Relaxed surfaces of CsIr2S4 (Pm)

Miller indices refer to the conventional cell with roughly a = 6.2 Å, b = 3.7 Å, c = 8.1 Å, beta = 105.8°. A slab's termination, or an adsorbate's site, needn't be the most stable one. Unless it was free, the lattice is the bulk crystal's, which may come from another functional.

A (001) slab (4 Cs, 8 Ir and 16 S atoms), relaxed in RPBE with the first 15 atoms held:
28
Lattice="7.2647 0 0 3.4666 6.3842 0 0 0 32.4372" pbc="T T F"
Cs 0.001 0 7.319
S 7.231 2.163 9.768
S 5.351 5.322 9.768
S 8.951 5.325 9.844
S 3.6 2.142 9.855
Ir 1.776 1.057 10.956
Ir 5.447 1.08 10.961
Ir 7.142 4.249 10.956
Ir 3.548 4.272 10.961
S 8.983 3.183 12.09
S 7.084 6.375 12.09
S 0 0 12.176
S 5.366 3.192 12.176
Cs 3.418 2.033 14.969
Cs 8.783 5.225 14.969
S 5.264 0.974 17.803
S 3.368 4.161 17.803
S 7.001 4.165 17.847
S 1.62 0.964 17.927
Ir 5.187 3.086 18.973
Ir 8.836 3.106 19.001
Ir 6.946 6.283 19.001
Ir 10.526 6.262 18.996
S 6.996 2.027 20.124
S 5.119 5.181 20.124
S 3.416 2.032 20.174
S 8.748 5.204 20.242
Cs 1.524 0.907 22.617

A (001) slab with H added as an adsorbate (4 Cs, 1 H, 8 Ir and 16 S atoms), relaxed in RPBE with the first 15 atoms held:
29
Lattice="7.2647 0 0 3.4666 6.3842 0 0 0 32.4372" pbc="T T F"
Cs 1.509 0.898 7.31
S 3.425 2.037 9.742
S 8.777 5.221 9.718
S 7.022 2.035 9.819
S 5.139 5.2 9.819
Ir 8.863 3.112 10.947
Ir 6.964 6.304 10.947
Ir 5.192 3.089 10.952
Ir 10.558 6.281 10.952
S 1.644 0.978 12.049
S 7.01 4.17 12.049
S 5.288 0.985 12.141
S 3.389 4.177 12.141
Cs 3.418 2.033 14.969
Cs 8.783 5.225 14.969
S 8.903 3.146 17.814
S 5.306 3.156 17.802
S 7.013 6.323 17.814
S 10.656 6.34 17.817
Ir 1.705 1.015 18.987
Ir 5.379 1.014 18.984
Ir 3.458 4.243 18.984
Ir 7.093 4.22 18.981
S 3.533 2.102 19.993
S 7.161 2.118 20.152
S 5.279 5.282 20.152
S 8.882 5.284 20.16
H 3.523 2.096 21.375
Cs 10.72 6.377 22.617

A (001) slab with H added as an adsorbate (4 Cs, 1 H, 8 Ir and 16 S atoms), relaxed in RPBE with the first 15 atoms held:
29
Lattice="7.2647 0 0 3.4666 6.3842 0 0 0 32.4372" pbc="T T F"
Cs 0.001 0 7.319
S 7.231 2.163 9.768
S 5.351 5.322 9.768
S 8.951 5.325 9.844
S 3.6 2.142 9.855
Ir 1.776 1.057 10.956
Ir 5.447 1.08 10.961
Ir 7.142 4.249 10.956
Ir 3.548 4.272 10.961
S 8.983 3.183 12.09
S 7.084 6.375 12.09
S 0 0 12.176
S 5.366 3.192 12.176
Cs 3.418 2.033 14.969
Cs 8.783 5.225 14.969
S 1.558 0.928 17.847
S 5.199 0.944 17.841
S 3.31 4.12 17.841
S 6.909 4.112 17.83
Ir 5.122 3.048 19.01
Ir 8.756 3.022 19.013
Ir 6.833 6.254 19.013
Ir 10.509 6.253 19.013
S 8.681 5.166 20.023
S 3.333 1.984 20.188
S 6.935 1.984 20.181
S 5.052 5.149 20.181
H 8.692 5.174 21.405
Cs 1.497 0.892 22.646

A (001) slab (4 Cs, 8 Ir and 16 S atoms), relaxed in RPBE with the first 15 atoms held:
28
Lattice="7.2647 0 0 3.4666 6.3842 0 0 0 32.4372" pbc="T T F"
Cs 1.509 0.898 7.31
S 3.425 2.037 9.742
S 8.777 5.221 9.718
S 7.022 2.035 9.819
S 5.139 5.2 9.819
Ir 8.863 3.112 10.947
Ir 6.964 6.304 10.947
Ir 5.192 3.089 10.952
Ir 10.558 6.281 10.952
S 1.644 0.978 12.049
S 7.01 4.17 12.049
S 5.288 0.985 12.141
S 3.389 4.177 12.141
Cs 3.418 2.033 14.969
Cs 8.783 5.225 14.969
S 5.371 3.195 17.833
S 8.989 3.179 17.834
S 7.083 6.383 17.834
S 10.72 6.377 17.766
Ir 1.771 1.054 18.994
Ir 5.439 1.07 18.983
Ir 3.536 4.27 18.983
Ir 7.174 4.268 18.967
S 3.591 2.136 20.084
S 7.227 2.174 20.151
S 5.359 5.314 20.151
S 8.959 5.33 20.161
Cs 0.083 0.049 22.622

A (001) slab with O added as an adsorbate (4 Cs, 8 Ir, 1 O and 16 S atoms), relaxed in RPBE with the first 15 atoms held:
29
Lattice="7.2647 0 0 3.4666 6.3842 0 0 0 32.4372" pbc="T T F"
Cs 1.509 0.898 7.31
S 3.425 2.037 9.742
S 8.777 5.221 9.718
S 7.022 2.035 9.819
S 5.139 5.2 9.819
Ir 8.863 3.112 10.947
Ir 6.964 6.304 10.947
Ir 5.192 3.089 10.952
Ir 10.558 6.281 10.952
S 1.644 0.978 12.049
S 7.01 4.17 12.049
S 5.288 0.985 12.141
S 3.389 4.177 12.141
Cs 3.418 2.033 14.969
Cs 8.783 5.225 14.969
S 8.886 3.127 17.814
S 6.984 6.319 17.794
S 10.613 6.343 17.805
S 5.258 3.145 17.878
Ir 1.709 1.022 19.003
Ir 5.302 1.014 19.016
Ir 3.411 4.22 19.002
Ir 7.085 4.213 18.992
S 3.495 2.115 20.121
S 7.132 2.081 20.113
S 5.249 5.29 20.121
S 8.852 5.3 20.206
O 3.481 2.139 21.667
Cs 3.493 4.735 22.901

A (001) slab with O added as an adsorbate (4 Cs, 8 Ir, 1 O and 16 S atoms), relaxed in RPBE with the first 15 atoms held:
29
Lattice="7.2647 0 0 3.4666 6.3842 0 0 0 32.4372" pbc="T T F"
Cs 0.001 0 7.319
S 7.231 2.163 9.768
S 5.351 5.322 9.768
S 8.951 5.325 9.844
S 3.6 2.142 9.855
Ir 1.776 1.057 10.956
Ir 5.447 1.08 10.961
Ir 7.142 4.249 10.956
Ir 3.548 4.272 10.961
S 8.983 3.183 12.09
S 7.084 6.375 12.09
S 0 0 12.176
S 5.366 3.192 12.176
Cs 3.418 2.033 14.969
Cs 8.783 5.225 14.969
S 5.207 0.956 17.81
S 3.325 4.136 17.825
S 6.954 4.136 17.809
S 1.555 0.938 17.921
Ir 5.157 3.087 19.014
Ir 8.777 3.082 19.015
Ir 6.871 6.234 19.01
Ir 10.47 6.235 19.014
S 3.37 1.993 20.124
S 6.951 1.991 20.147
S 5.047 5.188 20.124
S 8.682 5.181 20.247
O 5.05 5.23 21.667
Cs 1.545 1.522 22.868

A (001) slab with O added as an adsorbate (4 Cs, 8 Ir, 1 O and 16 S atoms), relaxed in RPBE with the first 15 atoms held:
29
Lattice="7.2647 0 0 3.4666 6.3842 0 0 0 32.4372" pbc="T T F"
Cs 0.001 0 7.319
S 7.231 2.163 9.768
S 5.351 5.322 9.768
S 8.951 5.325 9.844
S 3.6 2.142 9.855
Ir 1.776 1.057 10.956
Ir 5.447 1.08 10.961
Ir 7.142 4.249 10.956
Ir 3.548 4.272 10.961
S 8.983 3.183 12.09
S 7.084 6.375 12.09
S 0 0 12.176
S 5.366 3.192 12.176
Cs 3.418 2.033 14.969
Cs 8.783 5.225 14.969
S 1.636 0.973 17.827
S 5.259 0.966 17.818
S 3.359 4.16 17.818
S 6.981 4.153 17.921
Ir 5.144 3.06 19.006
Ir 8.843 3.088 19.037
Ir 6.934 6.298 19.037
Ir 10.537 6.269 19.006
S 7.003 2.015 20.131
S 5.113 5.193 20.131
S 8.747 5.204 20.143
S 3.364 2.001 20.268
O 8.806 5.239 21.687
Cs 0.341 0.203 22.872

A (001) slab (4 Cs, 8 Ir and 16 S atoms), relaxed in RPBE with the first 15 atoms held:
28
Lattice="7.2647 0 0 3.4666 6.3842 0 0 0 32.4372" pbc="T T F"
Cs 0.001 0 7.319
S 7.231 2.163 9.768
S 5.351 5.322 9.768
S 8.951 5.325 9.844
S 3.6 2.142 9.855
Ir 1.776 1.057 10.956
Ir 5.447 1.08 10.961
Ir 7.142 4.249 10.956
Ir 3.548 4.272 10.961
S 8.983 3.183 12.09
S 7.084 6.375 12.09
S 0 0 12.176
S 5.366 3.192 12.176
Cs 3.418 2.033 14.969
Cs 8.783 5.225 14.969
S 1.651 0.982 17.846
S 5.284 0.975 17.816
S 3.378 4.178 17.816
S 6.999 4.164 17.908
Ir 5.175 3.079 18.99
Ir 8.858 3.098 19.001
Ir 6.95 6.306 19.001
Ir 10.572 6.29 18.988
S 7.028 2.035 20.14
S 5.142 5.205 20.14
S 3.397 2.021 20.233
S 8.77 5.217 20.172
Cs 10.63 6.324 22.708

A (001) slab (2 Cs, 4 Ir and 8 S atoms), relaxed in r2SCAN+rVV10 with the first 9 atoms held:
14
Lattice="7.1138 0 0 3.3897 6.2543 0 0 0 24.1192" pbc="T T F"
Cs 10.481 6.241 7.207
S 7.087 2.102 9.611
S 5.225 5.229 9.611
S 3.516 2.093 9.702
S 8.767 5.221 9.702
Ir 1.73 1.03 10.812
Ir 5.334 1.058 10.83
Ir 3.472 4.186 10.83
Ir 6.982 4.157 10.812
S 5.257 3.13 12.046
S 8.771 3.132 11.956
S 6.933 6.219 11.956
S 10.49 6.246 12.089
Cs 3.362 2.002 14.406

A (001) slab with H added as an adsorbate (2 Cs, 1 H, 4 Ir and 8 S atoms), relaxed in r2SCAN+rVV10 with the first 9 atoms held:
15
Lattice="7.1138 0 0 3.3897 6.2543 0 0 0 24.1192" pbc="T T F"
Cs 3.339 1.988 7.192
S 5.249 3.125 9.553
S 10.501 6.253 9.553
S 8.784 3.112 9.669
S 6.922 6.24 9.669
Ir 1.73 1.03 10.808
Ir 5.334 1.058 10.789
Ir 3.472 4.186 10.789
Ir 6.982 4.157 10.808
S 3.533 2.104 11.835
S 8.757 5.214 11.933
S 7.077 2.121 12.018
S 5.237 5.211 12.018
H 3.555 2.117 13.207
Cs 10.492 6.248 14.392

A (001) slab with H added as an adsorbate (2 Cs, 1 H, 4 Ir and 8 S atoms), relaxed in r2SCAN+rVV10 with the first 9 atoms held:
15
Lattice="7.1138 0 0 3.3897 6.2543 0 0 0 24.1192" pbc="T T F"
Cs 10.481 6.241 7.207
S 7.087 2.102 9.611
S 5.225 5.229 9.611
S 3.516 2.093 9.702
S 8.767 5.221 9.702
Ir 1.73 1.03 10.812
Ir 5.334 1.058 10.83
Ir 3.472 4.186 10.83
Ir 6.982 4.157 10.812
S 5.243 3.122 11.858
S 8.787 3.131 12.002
S 6.939 6.234 12.002
S 10.475 6.237 12.071
H 5.283 3.147 13.229
Cs 1.825 1.089 14.502

A (001) slab with S added as an adsorbate (2 Cs, 4 Ir and 9 S atoms), relaxed in r2SCAN+rVV10 with the first 9 atoms held:
15
Lattice="7.1138 0 0 3.3897 6.2543 0 0 0 24.1192" pbc="T T F"
Cs 10.481 6.241 7.207
S 7.087 2.102 9.611
S 5.225 5.229 9.611
S 3.516 2.093 9.702
S 8.767 5.221 9.702
Ir 1.73 1.03 10.812
Ir 5.334 1.058 10.83
Ir 3.472 4.186 10.83
Ir 6.982 4.157 10.812
S 5.247 3.124 12.046
S 8.779 3.127 11.954
S 6.932 6.228 11.953
S 10.476 6.239 12.004
S 10.483 6.237 14.01
Cs 3.362 2.001 14.575

A (001) slab with S added as an adsorbate (2 Cs, 4 Ir and 9 S atoms), relaxed in r2SCAN+rVV10 with the first 9 atoms held:
15
Lattice="7.1138 0 0 3.3897 6.2543 0 0 0 24.1192" pbc="T T F"
Cs 3.339 1.988 7.192
S 5.249 3.125 9.553
S 10.501 6.253 9.553
S 8.784 3.112 9.669
S 6.922 6.24 9.669
Ir 1.73 1.03 10.808
Ir 5.334 1.058 10.789
Ir 3.472 4.186 10.789
Ir 6.982 4.157 10.808
S 3.527 2.101 11.94
S 8.771 5.223 11.886
S 7.08 2.102 12.008
S 5.221 5.223 12.008
S 3.528 2.104 13.954
Cs 10.481 6.246 14.565

A (001) slab (2 Cs, 4 Ir and 8 S atoms), relaxed in HSE06+D4 with the first 9 atoms held:
14
Lattice="7.1138 0 0 3.3897 6.2543 0 0 0 24.1192" pbc="T T F"
Cs 3.339 1.988 7.192
S 5.249 3.125 9.553
S 10.501 6.253 9.553
S 8.784 3.112 9.669
S 6.922 6.24 9.669
Ir 1.73 1.03 10.808
Ir 5.334 1.058 10.789
Ir 3.472 4.186 10.789
Ir 6.982 4.157 10.808
S 3.526 2.1 11.776
S 8.754 5.213 11.925
S 7.073 2.133 11.984
S 5.246 5.202 11.984
Cs 0.017 0.01 14.339

A (001) slab with H added as an adsorbate (2 Cs, 1 H, 4 Ir and 8 S atoms), relaxed in HSE06+D4 with the first 9 atoms held:
15
Lattice="7.1138 0 0 3.3897 6.2543 0 0 0 24.1192" pbc="T T F"
Cs 3.339 1.988 7.192
S 5.249 3.125 9.553
S 10.501 6.253 9.553
S 8.784 3.112 9.669
S 6.922 6.24 9.669
Ir 1.73 1.03 10.808
Ir 5.334 1.058 10.789
Ir 3.472 4.186 10.789
Ir 6.982 4.157 10.808
S 3.533 2.104 11.811
S 8.761 5.217 11.894
S 7.081 2.117 11.983
S 5.235 5.217 11.983
H 3.555 2.117 13.172
Cs 10.494 6.249 14.319

A (001) slab with S added as an adsorbate (2 Cs, 4 Ir and 9 S atoms), relaxed in HSE06+D4 with the first 9 atoms held:
15
Lattice="7.1138 0 0 3.3897 6.2543 0 0 0 24.1192" pbc="T T F"
Cs 3.339 1.988 7.192
S 5.249 3.125 9.553
S 10.501 6.253 9.553
S 8.784 3.112 9.669
S 6.922 6.24 9.669
Ir 1.73 1.03 10.808
Ir 5.334 1.058 10.789
Ir 3.472 4.186 10.789
Ir 6.982 4.157 10.808
S 8.77 5.222 11.771
S 3.518 2.095 11.916
S 7.088 2.094 11.981
S 5.219 5.235 11.98
S 3.516 2.096 13.925
Cs 10.462 6.223 14.477

A (001) slab (4 Cs, 8 Ir and 16 S atoms), relaxed in r2SCAN+rVV10 with the first 10 atoms held:
28
Lattice="7.1138 0 0 3.3897 6.2543 0 0 0 31.8585" pbc="T T F"
S 8.784 3.112 13.201
S 6.922 6.24 13.201
S 5.249 3.125 13.316
S 10.501 6.253 13.316
Cs 3.31 1.971 15.929
Cs 8.561 5.098 15.929
S 5.165 0.958 18.6
S 3.303 4.085 18.6
S 1.594 0.949 18.691
S 6.846 4.076 18.691
Cs 10.495 6.249 8.473
S 3.527 2.1 10.94
S 7.073 2.13 10.858
S 5.242 5.203 10.858
S 8.762 5.217 10.951
Ir 1.727 1.028 12.05
Ir 5.336 1.062 12.09
Ir 3.476 4.185 12.09
Ir 6.986 4.16 12.084
Ir 5.061 3.014 19.784
Ir 8.661 3.045 19.817
Ir 10.307 6.137 19.813
Ir 6.804 6.164 19.817
S 6.847 1.988 20.947
S 5.01 5.073 20.947
S 3.338 1.988 21.038
S 8.566 5.1 21.075
Cs 1.443 0.859 23.397

A (001) slab (2 Cs, 4 Ir and 8 S atoms), relaxed in r2SCAN+rVV10 with the first 5 atoms held:
14
Lattice="3.6396 0 0 0 6.1123 0 0 0 29.1875" pbc="T T F"
Cs 0 6.088 13.258
S 1.82 1.052 15.929
S 0 4.092 16.02
Ir 0 2.014 17.13
Ir 1.82 5.125 17.148
S 1.82 3.326 8.129
S 0 0.285 8.347
Ir 0 4.28 9.344
Ir 1.82 1.326 9.415
S 1.82 5.291 10.525
S 0 2.307 10.673
S 1.82 3.006 18.265
S 0 0.016 18.381
Cs 0 3.898 20.645
